Relaxed structures: Li2VTe2

In Li2VTe2, every V atom was replaced by Cr, Fe or Ta. Each began in the structure of Li2VTe2, and the atoms and the lattice relaxed within its symmetry.

Li2TaTe2 (P-4m2), held on the lattice of Li2VTe2, relaxed in PBE (GPAW):
{"group": "P-4m2", "cell": {"a": 4.521, "c": 6.545}, "sites": [["Li", "1a", 0, 0, 0], ["Li", "1d", 0, 0, 0.5], ["Ta", "1c", 0.5, 0.5, 0.5], ["Te", "2g", 0, 0.5, 0.2563]]}
